Relaxed structures: amorphous Si71P15Al14 oxide

A learned potential made each cell by melting and quenching, and DFT then relaxed it at 0 K.

A cell of the glass, with its volume free (Al5O68P5Si24), relaxed in r2SCAN+rVV10:
102
Lattice="11.0224 0 0 0 11.0224 0 0 0 11.0224" pbc="T T T"
O 7.175 4.82 0.104
O 9.315 6.176 0.143
O 5.093 7.418 0.252
Si 9.753 10.552 0.356
Si 0.795 3.635 0.647
O 2.242 8.809 0.586
O 3.808 1.617 0.968
Si 8.107 5.712 1.065
O 9.845 0.969 1.285
O 0.366 7.101 1.304
O 2.179 3.644 1.445
P 5.957 7.837 1.421
O 6.323 9.307 1.381
O 7.292 7.045 1.519
O 10.641 3.537 1.749
Si 1.62 7.994 1.775
O 9.591 9.779 1.905
Si 3.374 2.742 2.004
O 4.549 3.823 2.396
O 8.658 5.012 2.413
O 2.734 7.064 2.458
P 9.62 0.147 2.588
O 5.275 7.422 2.743
Si 9.79 4.027 3.01
O 1.036 8.954 2.995
O 6.629 2.499 3.125
O 8.23 0.418 3.199
O 2.924 1.992 3.397
O 10.695 0.422 3.58
Si 5.583 3.638 3.613
Si 3.865 7.293 3.573
O 9.061 2.821 3.828
Si 7.806 1.814 3.968
O 6.4 5.026 3.962
O 10.803 4.624 4.157
O 3.74 8.754 4.296
P 0.659 8.727 4.479
O 3.694 6.107 4.649
O 10.165 8.501 4.58
Si 3.703 1.776 4.802
O 4.215 0.256 4.916
O 4.822 2.956 4.876
O 1.329 7.442 4.957
O 8.432 6.172 5.065
O 1.103 10.002 5.217
Al 0.139 0.554 5.271
P 6.981 5.687 5.272
O 6.186 7.088 5.3
O 7.39 1.388 5.44
Si 4.227 9.768 5.445
O 0.233 2.306 5.507
Si 0.06 3.884 5.582
Al 2.348 6.227 5.745
O 5.846 9.487 5.694
Al 9.332 7.546 5.816
O 2.723 1.968 6.073
O 1.645 4.474 6.08
O 9.963 0.035 6.346
O 6.718 4.833 6.425
P 6.445 8.234 6.378
O 7.94 8.414 6.49
O 10.057 4.476 6.683
O 3.444 9.49 6.833
Si 2.425 3.239 7.03
Si 7.296 1.552 7.057
O 10.553 7.414 7.066
O 2.641 6.933 7.273
O 5.729 1.78 7.408
O 8.24 2.79 7.419
O 3.848 3.794 7.539
O 5.667 7.889 7.583
O 7.933 0.292 7.874
Si 9.087 4.04 7.93
Si 2.943 8.361 7.902
Si 9.536 10.96 7.872
O 1.359 2.796 8.127
Si 4.946 2.856 8.357
Si 10.91 8.257 8.376
O 9.864 9.481 8.457
O 8.197 5.183 8.647
O 1.471 8.963 8.552
O 10.474 0.98 8.736
Si 0.16 2.369 9.14
O 10.069 3.53 9.106
O 6.1 3.636 9.123
O 3.86 8.237 9.22
O 5.79 6.166 9.282
O 4.008 2.142 9.428
Si 6.828 4.994 9.529
Si 5.408 7.726 9.49
O 11.011 7.302 9.662
O 6.576 8.779 9.715
O 2.849 0.005 10.069
Al 1.727 9.794 10.309
O 5.517 0.29 10.543
Si 4.065 0.938 10.521
O 0.74 2.374 10.65
O 0.088 10.167 10.713
O 8.369 10.567 10.653
O 0.676 5.009 10.818
Al 6.698 10.108 10.791
Si 10.881 6.393 10.972

A cell of the glass, with its volume free (Al5O68P5Si24), relaxed in r2SCAN+rVV10:
102
Lattice="11.4502 0 0 0 11.4502 0 0 0 11.4502" pbc="T T T"
O 7.283 1.797 0.137
O 2.651 6.249 0.14
O 2.211 9.778 0.123
O 3.019 0.882 0.216
O 9.017 8.119 0.34
O 10.62 9.95 0.322
O 3.697 3.684 0.518
Si 2.628 2.419 0.615
O 4.898 8.438 0.652
O 8.964 3.435 0.814
Si 10.919 0.002 0.941
O 11.421 7.63 1.044
Si 3.221 5.127 1.111
P 10.338 8.599 1.072
Si 2.433 11.058 1.096
P 7.637 2.781 1.216
O 5.354 0.759 1.443
Al 6.484 5.612 1.408
O 6.601 3.895 1.46
O 0.958 0.003 1.579
O 4.627 5.902 1.582
Si 5.041 7.554 1.994
O 2.284 2.35 2.222
O 2.09 4.907 2.241
O 9.995 0.151 2.255
O 3.413 10.757 2.341
O 6.506 7.065 2.428
O 9.825 9.014 2.494
O 7.753 2.082 2.589
Si 4.857 11.423 2.737
Si 1.656 3.566 3.078
O 5.921 10.212 3.131
O 4.049 8.036 3.171
O 0.071 3.336 3.345
Si 9.879 10.42 3.381
O 8.418 10.688 4.009
O 4.707 0.844 4.133
Si 7.994 2.514 4.154
O 7.972 4.139 4.264
Si 6.98 10.112 4.368
O 9.455 1.966 4.491
O 2.327 3.814 4.535
O 11.022 10.305 4.476
O 3.157 6.304 4.61
P 3.522 7.818 4.638
Si 10.965 2.532 4.678
O 7.212 8.596 4.862
O 2.5 8.761 5.042
O 0.488 1.357 5.058
O 6.839 1.966 5.116
Si 2.348 5.149 5.436
Si 5.64 0.915 5.481
Si 8.114 5.142 5.526
O 9.563 5.891 5.466
O 6.834 6.126 5.482
O 4.792 7.842 5.579
O 6.343 10.906 5.628
O 0.865 5.746 5.747
Al 0.444 11.199 5.668
Si 6.381 7.621 5.79
O 10.821 3.617 5.877
Si 10.851 5.191 6.19
O 3.22 4.78 6.734
O 1.922 11.344 6.816
O 4.963 1.252 6.9
O 8.024 4.385 6.953
O 11.125 10.907 7.336
O 6.726 7.973 7.384
O 10.613 5.394 7.788
O 5.918 3.326 8.035
P 0.991 11.292 8.031
O 1.251 3.888 8.203
Si 2.85 4.161 8.188
Si 4.972 2.041 8.342
Si 7.141 4.286 8.304
O 3.516 2.75 8.528
O 6.437 5.816 8.554
O 0.851 1.123 8.841
P 6.794 7.286 8.759
Si 0.053 4.694 8.93
O 1.492 10.228 9.049
O 3.191 5.368 9.225
O 8.198 7.442 9.353
O 7.963 3.871 9.573
O 2.258 7.873 9.627
O 5.356 1.242 9.665
O 10.7 3.481 9.74
O 5.808 7.959 9.697
O 4.051 9.747 9.849
O 0.693 5.804 9.88
Si 2.482 9.406 10.031
Si 2.19 6.339 10.068
Al 0.243 2.023 10.2
Al 9.268 4.064 10.654
O 9.695 5.731 10.728
Si 5.317 9.208 10.709
Si 8.587 6.839 10.901
O 6.32 10.4 10.961
O 1.426 2.866 11.122
Al 5.952 0.665 11.224
O 10.707 1.059 11.228
O 7.222 6.186 11.424

A cell of the glass, with its volume free (Al4O69P6Si24), relaxed in r2SCAN+rVV10:
103
Lattice="11.7576 0 0 0 11.7576 0 0 0 11.7576" pbc="T T T"
Si 2.92 10.726 0.005
Si 5.338 5.75 0.091
O 10.888 9.265 0.185
O 9.832 5.976 0.284
O 3.54 9.244 0.433
O 9.073 1.418 0.476
Al 8.084 6.782 0.524
O 8.664 10.581 0.629
Si 5.111 2.935 0.805
O 4.784 7.152 0.772
Si 0.124 10.302 0.931
O 6.517 2.17 0.977
Si 8.087 2.604 0.953
O 3.559 11.745 1.105
O 5.219 4.522 1.163
Si 9.4 0.074 1.288
P 3.846 8.132 1.448
O 10.984 11.58 1.402
Si 10.824 5.617 1.65
O 11.166 4.059 1.786
O 0.051 6.803 1.819
O 4.062 2.277 1.861
O 1.643 1.467 1.965
O 2.624 7.447 1.956
P 3.04 1.118 2.089
O 0.862 9.593 2.149
O 7.72 6.626 2.225
O 8.486 3.225 2.373
Al 1.037 7.963 2.624
O 4.637 8.76 2.615
O 8.719 0.424 2.743
Al 9.996 3.647 3.034
O 9.854 5.563 3.107
O 3.441 0.56 3.5
O 7.542 10.013 3.512
O 6.068 0.423 3.557
Si 8.496 6.398 3.594
Si 7.579 11.618 3.682
O 8.822 7.838 4.292
O 1.049 7.888 4.33
Si 4.741 8.693 4.269
Si 4.699 0.064 4.377
O 10.209 2.973 4.635
Si 7.626 8.859 4.624
O 6.197 8.091 4.653
O 4.648 10.239 4.699
O 7.909 5.525 4.833
O 3.62 7.776 4.917
O 8.054 0.197 5.229
Si 2.091 7.669 5.498
O 4.684 0.785 5.814
O 11.68 4.345 5.99
P 10.456 3.413 6.066
O 1.885 6.157 6.077
O 7.819 9.612 6.062
O 1.291 11.009 6.081
Si 8.081 5.369 6.45
P 8.006 11.082 6.517
O 9.224 4.167 6.613
O 1.981 8.662 6.781
Si 0.624 5.573 6.872
O 10.701 2.265 7.021
O 6.669 4.825 7.024
O 11.219 6.638 7.073
Si 5.505 0.827 7.194
P 1.508 10.115 7.215
O 6.672 11.43 7.217
O 6.199 2.263 7.296
O 8.646 6.636 7.261
O 9.181 11.343 7.345
O 9.977 8.939 7.55
Si 10.008 7.415 7.853
Si 6.074 3.697 8.036
O 2.893 10.53 8.018
O 1.137 4.923 8.228
O 0.474 9.926 8.293
O 4.618 0.463 8.485
O 4.537 3.861 8.542
Al 10.451 10.449 8.457
Si 10.68 1.842 8.696
O 11.025 0.348 8.859
P 3.2 11.737 8.971
O 2.235 1.056 9.08
O 9.187 2.277 9.224
O 6.998 3.701 9.341
O 11.704 2.885 9.39
O 10.295 7.144 9.475
Si 0.879 4.154 9.62
O 9.399 4.842 9.598
Si 8.488 3.549 9.919
O 9.501 10.119 9.888
Si 3.921 3.953 10.054
O 2.332 3.818 10.191
O 3.597 11.025 10.323
Si 10.369 5.84 10.404
O 0.086 5.206 10.609
O 4.346 5.42 10.621
O 4.575 2.817 11.033
Si 9.37 9.52 11.331
O 6.826 6.018 11.407
O 8.314 3.648 11.512
O 8.47 8.217 11.508
O 1.336 10.763 11.671
